Relaxed structures from a DFT study of iPrOH adsorbed on bare W(110)

They can include metastable forms and reference structures, such as a clean host or a free molecule. Learned potentials proposed many of the starting structures, and made any amorphous part.

A slab (C3H8OW64), relaxed in r2SCAN+rVV10 with the first 32 atoms held:
76
Lattice="10.9511 0 0 -3.6504 10.3248 0 0 0 28" pbc="T T F"
W 0.913 1.291 5
W 3.65 1.291 5
W 6.388 1.291 5
W 9.126 1.291 5
W 0 3.872 5
W 2.738 3.872 5
W 5.476 3.872 5
W 8.213 3.872 5
W -0.913 6.453 5
W 1.825 6.453 5
W 4.563 6.453 5
W 7.301 6.453 5
W -1.825 9.034 5
W 0.913 9.034 5
W 3.65 9.034 5
W 6.388 9.034 5
W 0 0 7.235
W 2.738 0 7.235
W 5.476 0 7.235
W 8.213 0 7.235
W -0.913 2.581 7.235
W 1.825 2.581 7.235
W 4.563 2.581 7.235
W 7.301 2.581 7.235
W -1.825 5.162 7.235
W 0.913 5.162 7.235
W 3.65 5.162 7.235
W 6.388 5.162 7.235
W -2.738 7.744 7.235
W 0 7.744 7.235
W 2.738 7.744 7.235
W 5.476 7.744 7.235
W 0.913 1.291 9.479
W 3.651 1.289 9.476
W 6.389 1.291 9.475
W 9.126 1.291 9.48
W -0.002 3.872 9.475
W 2.738 3.872 9.476
W 5.463 3.881 9.483
W 8.212 3.871 9.475
W 1.839 6.444 9.482
W -0.913 6.454 9.474
W 4.562 6.452 9.479
W 7.302 6.454 9.477
W -1.825 9.034 9.48
W 0.912 9.033 9.474
W 3.651 9.035 9.477
W 6.388 9.035 9.478
W 5.476 0 11.642
W 8.214 0.006 11.647
W 1.814 2.565 11.631
W 4.557 2.564 11.62
W 7.295 2.585 11.643
W 10.033 2.579 11.645
W -1.826 5.163 11.642
W 0.898 5.152 11.618
W 6.403 5.176 11.624
W -2.733 7.747 11.646
W 0.005 7.74 11.642
W 2.745 7.763 11.623
W 5.489 7.762 11.634
W -0.913 10.319 11.646
W -0.001 -0.001 11.651
W 3.646 5.158 11.761
O 3.698 5.201 13.933
H 4.145 5.984 14.283
H 2.428 3.717 14.42
H 1.311 5.873 14.864
C 2.956 4.489 14.986
H 4.636 3.213 15.391
C 1.974 5.445 15.62
C 3.951 3.867 15.934
H 2.495 6.26 16.131
H 1.365 4.917 16.356
H 4.531 4.633 16.454
H 3.424 3.273 16.683

A slab (C3H8OW64), relaxed in r2SCAN+rVV10 with the first 32 atoms held:
76
Lattice="10.9511 0 0 -3.6504 10.3248 0 0 0 28" pbc="T T F"
W 0.913 1.291 5
W 3.65 1.291 5
W 6.388 1.291 5
W 9.126 1.291 5
W 0 3.872 5
W 2.738 3.872 5
W 5.476 3.872 5
W 8.213 3.872 5
W -0.913 6.453 5
W 1.825 6.453 5
W 4.563 6.453 5
W 7.301 6.453 5
W -1.825 9.034 5
W 0.913 9.034 5
W 3.65 9.034 5
W 6.388 9.034 5
W 0 0 7.235
W 2.738 0 7.235
W 5.476 0 7.235
W 8.213 0 7.235
W -0.913 2.581 7.235
W 1.825 2.581 7.235
W 4.563 2.581 7.235
W 7.301 2.581 7.235
W -1.825 5.162 7.235
W 0.913 5.162 7.235
W 3.65 5.162 7.235
W 6.388 5.162 7.235
W -2.738 7.744 7.235
W 0 7.744 7.235
W 2.738 7.744 7.235
W 5.476 7.744 7.235
W 0.912 1.289 9.478
W 3.65 1.288 9.476
W 6.389 1.291 9.474
W 9.125 1.291 9.48
W -0.001 3.872 9.477
W 2.737 3.873 9.479
W 5.463 3.88 9.482
W 8.213 3.871 9.475
W 1.837 6.444 9.484
W -0.911 6.453 9.475
W 4.562 6.454 9.475
W 7.303 6.453 9.475
W -1.825 9.033 9.48
W 0.912 9.033 9.475
W 3.65 9.035 9.476
W 6.388 9.034 9.479
W 0.001 0.001 11.65
W 8.213 0.006 11.644
W 1.814 2.563 11.634
W 4.557 2.556 11.618
W 7.295 2.583 11.644
W 10.033 2.579 11.646
W 0.9 5.148 11.629
W -1.824 5.161 11.642
W 6.402 5.172 11.621
W -2.732 7.746 11.644
W 0.004 7.739 11.642
W 2.745 7.756 11.625
W 5.486 7.759 11.629
W -0.913 10.319 11.647
W 1.826 10.324 11.642
W 3.649 5.168 11.753
O 3.687 5.031 13.955
H 3.235 4.197 14.149
H 5.734 5.136 14.187
H 4.681 7.328 14.694
C 4.852 5.194 14.845
H 4.951 3.088 15.289
C 4.763 6.561 15.469
C 4.876 4.042 15.818
H 3.892 6.633 16.123
H 5.664 6.761 16.051
H 3.978 4.041 16.443
H 5.744 4.132 16.472

A slab (C3H8OW64), relaxed in r2SCAN+rVV10 with the first 32 atoms held:
76
Lattice="10.9511 0 0 -3.6504 10.3248 0 0 0 28" pbc="T T F"
W 0.913 1.291 5
W 3.65 1.291 5
W 6.388 1.291 5
W 9.126 1.291 5
W 0 3.872 5
W 2.738 3.872 5
W 5.476 3.872 5
W 8.213 3.872 5
W -0.913 6.453 5
W 1.825 6.453 5
W 4.563 6.453 5
W 7.301 6.453 5
W -1.825 9.034 5
W 0.913 9.034 5
W 3.65 9.034 5
W 6.388 9.034 5
W 0 0 7.235
W 2.738 0 7.235
W 5.476 0 7.235
W 8.213 0 7.235
W -0.913 2.581 7.235
W 1.825 2.581 7.235
W 4.563 2.581 7.235
W 7.301 2.581 7.235
W -1.825 5.162 7.235
W 0.913 5.162 7.235
W 3.65 5.162 7.235
W 6.388 5.162 7.235
W -2.738 7.744 7.235
W 0 7.744 7.235
W 2.738 7.744 7.235
W 5.476 7.744 7.235
W 0.913 1.291 9.479
W 3.651 1.289 9.476
W 6.389 1.291 9.474
W 9.126 1.291 9.481
W -0.002 3.872 9.475
W 2.738 3.872 9.476
W 5.462 3.881 9.483
W 8.213 3.871 9.475
W 1.839 6.444 9.483
W -0.912 6.454 9.474
W 4.562 6.452 9.479
W 7.302 6.454 9.477
W -1.825 9.034 9.48
W 0.912 9.033 9.475
W 3.651 9.035 9.478
W 6.389 9.035 9.478
W 5.476 0 11.642
W 8.215 0.006 11.646
W 1.814 2.566 11.631
W 4.557 2.565 11.62
W 7.295 2.586 11.643
W 10.033 2.579 11.645
W -1.825 5.163 11.642
W 0.898 5.151 11.619
W 6.403 5.177 11.623
W -2.732 7.746 11.647
W 0.005 7.739 11.643
W 2.744 7.763 11.624
W 5.489 7.762 11.634
W -0.912 10.319 11.645
W 0 -0.001 11.651
W 3.647 5.157 11.761
O 3.667 5.234 13.931
H 4.277 5.894 14.287
H 2.424 3.735 14.437
H 4.736 2.997 14.881
C 3.099 4.391 14.993
H 1.557 5.835 15.396
C 4.21 3.593 15.631
C 2.322 5.276 15.937
H 4.932 4.249 16.124
H 3.797 2.917 16.381
H 2.984 5.983 16.446
H 1.834 4.665 16.698

A slab (C3H8OW64), relaxed in r2SCAN+rVV10 with the first 32 atoms held:
76
Lattice="10.9511 0 0 -3.6504 10.3248 0 0 0 28" pbc="T T F"
W 0.913 1.291 5
W 3.65 1.291 5
W 6.388 1.291 5
W 9.126 1.291 5
W 0 3.872 5
W 2.738 3.872 5
W 5.476 3.872 5
W 8.213 3.872 5
W -0.913 6.453 5
W 1.825 6.453 5
W 4.563 6.453 5
W 7.301 6.453 5
W -1.825 9.034 5
W 0.913 9.034 5
W 3.65 9.034 5
W 6.388 9.034 5
W 0 0 7.235
W 2.738 0 7.235
W 5.476 0 7.235
W 8.213 0 7.235
W -0.913 2.581 7.235
W 1.825 2.581 7.235
W 4.563 2.581 7.235
W 7.301 2.581 7.235
W -1.825 5.162 7.235
W 0.913 5.162 7.235
W 3.65 5.162 7.235
W 6.388 5.162 7.235
W -2.738 7.744 7.235
W 0 7.744 7.235
W 2.738 7.744 7.235
W 5.476 7.744 7.235
W 0.912 1.29 9.478
W 3.65 1.288 9.476
W 6.389 1.291 9.474
W 9.125 1.291 9.48
W -0.001 3.872 9.477
W 2.737 3.873 9.479
W 5.463 3.881 9.482
W 8.213 3.871 9.475
W 1.837 6.444 9.484
W -0.911 6.453 9.475
W 4.562 6.454 9.475
W 7.303 6.453 9.475
W -1.825 9.033 9.48
W 0.912 9.033 9.475
W 3.65 9.036 9.476
W 6.388 9.034 9.479
W 5.476 -0.001 11.642
W 8.213 0.007 11.644
W 1.814 2.563 11.635
W 4.557 2.556 11.618
W 7.295 2.584 11.645
W 10.033 2.579 11.646
W 0.901 5.149 11.629
W -1.824 5.161 11.642
W 6.402 5.172 11.621
W -2.732 7.746 11.644
W 0.004 7.74 11.642
W 2.745 7.757 11.625
W 5.486 7.759 11.628
W -0.913 10.319 11.647
W 0.002 0.002 11.65
W 3.649 5.169 11.753
O 3.683 5.037 13.956
H 3.265 4.186 14.151
H 5.726 5.207 14.2
H 4.606 7.379 14.652
C 4.837 5.253 14.85
H 4.99 3.162 15.343
C 4.703 6.63 15.443
C 4.886 4.125 15.85
H 5.592 6.868 16.029
H 3.824 6.691 16.087
H 3.985 4.114 16.469
H 5.747 4.253 16.506

A slab (C3H8OW64), relaxed in rev-vdW-DF2 with the first 32 atoms held:
76
Lattice="10.9873 0 0 -3.6624 10.3589 0 0 0 28.0924" pbc="T T F"
W 0.916 1.295 5.016
W 3.662 1.295 5.016
W 6.409 1.295 5.016
W 9.156 1.295 5.016
W 0 3.885 5.016
W 2.747 3.885 5.016
W 5.494 3.885 5.016
W 8.24 3.885 5.016
W -0.916 6.474 5.016
W 1.831 6.474 5.016
W 4.578 6.474 5.016
W 7.325 6.474 5.016
W -1.831 9.064 5.016
W 0.916 9.064 5.016
W 3.662 9.064 5.016
W 6.409 9.064 5.016
W 0 0 7.259
W 2.747 0 7.259
W 5.494 0 7.259
W 8.24 0 7.259
W -0.916 2.59 7.259
W 1.831 2.59 7.259
W 4.578 2.59 7.259
W 7.325 2.59 7.259
W -1.831 5.179 7.259
W 0.916 5.179 7.259
W 3.662 5.179 7.259
W 6.409 5.179 7.259
W -2.747 7.77 7.259
W 0 7.77 7.259
W 2.747 7.77 7.259
W 5.494 7.77 7.259
W 0.916 1.296 9.505
W 3.662 1.292 9.502
W 6.41 1.296 9.501
W 9.156 1.295 9.507
W -0.002 3.883 9.503
W 2.747 3.885 9.503
W 5.481 3.894 9.509
W 8.239 3.884 9.501
W -0.915 6.476 9.501
W 1.845 6.465 9.509
W 4.577 6.472 9.507
W 7.326 6.476 9.504
W -1.831 9.064 9.507
W 0.916 9.063 9.501
W 3.663 9.066 9.505
W 6.409 9.064 9.505
W 0 -0.001 11.683
W 5.495 0 11.673
W 8.242 0.006 11.679
W 1.819 2.573 11.666
W 4.572 2.572 11.652
W 7.319 2.594 11.674
W 10.066 2.588 11.678
W -1.831 5.18 11.673
W 0.901 5.167 11.652
W 6.426 5.194 11.657
W -2.741 7.772 11.678
W 0.006 7.765 11.674
W 2.754 7.79 11.657
W 5.508 7.789 11.669
W -0.915 10.353 11.677
W 3.66 5.175 11.781
O 3.689 5.263 13.968
H 4.277 5.961 14.319
H 2.631 3.613 14.467
H 5.011 3.205 15.03
C 3.189 4.374 15.037
H 1.436 5.606 15.331
C 4.37 3.743 15.745
C 2.25 5.165 15.924
H 4.977 4.505 16.261
H 2.786 5.973 16.448
H 4.012 3.026 16.499
H 1.809 4.502 16.683

A slab (C3H8OW64), relaxed in vdW-DF2 with the first 32 atoms held:
76
Lattice="11.2424 0 0 -3.7475 10.5994 0 0 0 28.7448" pbc="T T F"
W 0.937 1.325 5.133
W 3.747 1.325 5.133
W 6.558 1.325 5.133
W 9.369 1.325 5.133
W 0 3.975 5.133
W 2.811 3.975 5.133
W 5.622 3.975 5.133
W 8.431 3.975 5.133
W -0.937 6.625 5.133
W 1.873 6.625 5.133
W 4.684 6.625 5.133
W 7.495 6.625 5.133
W -1.874 9.274 5.133
W 0.937 9.274 5.133
W 3.747 9.274 5.133
W 6.558 9.274 5.133
W 0 0 7.428
W 2.811 0 7.428
W 5.622 0 7.428
W 8.431 0 7.428
W -0.937 2.65 7.428
W 1.873 2.65 7.428
W 4.684 2.65 7.428
W 7.495 2.65 7.428
W -1.874 5.299 7.428
W 0.937 5.299 7.428
W 3.747 5.299 7.428
W 6.558 5.299 7.428
W -2.811 7.95 7.428
W 0 7.95 7.428
W 2.811 7.95 7.428
W 5.622 7.95 7.428
W 0.938 1.326 9.73
W 3.748 1.323 9.727
W 6.559 1.326 9.725
W 9.369 1.325 9.731
W -0.002 3.974 9.727
W 2.812 3.976 9.73
W 5.607 3.985 9.735
W 8.431 3.974 9.726
W -0.936 6.626 9.725
W 1.888 6.615 9.735
W 4.682 6.622 9.734
W 7.496 6.626 9.729
W -1.873 9.275 9.731
W 0.936 9.273 9.726
W 3.748 9.276 9.729
W 6.558 9.274 9.729
W 5.622 0.001 11.949
W 1.86 2.631 11.941
W 4.677 2.631 11.928
W 7.489 2.655 11.95
W -1.873 5.301 11.948
W 0.921 5.286 11.928
W 6.579 5.316 11.932
W 0.006 7.945 11.95
W 2.818 7.974 11.932
W 5.637 7.971 11.944
W 0 -0.001 11.96
W 8.434 0.007 11.954
W 10.3 2.648 11.953
W -2.804 7.954 11.954
W -0.937 10.593 11.953
W 3.745 5.296 12.059
O 3.812 5.387 14.34
H 4.375 6.102 14.689
H 2.542 3.903 14.915
C 3.167 4.613 15.457
H 4.837 3.236 15.584
H 1.566 6.063 15.648
C 4.253 3.882 16.242
C 2.303 5.566 16.28
H 4.929 4.59 16.73
H 2.917 6.327 16.771
H 3.793 3.262 17.016
H 1.775 5.006 17.056
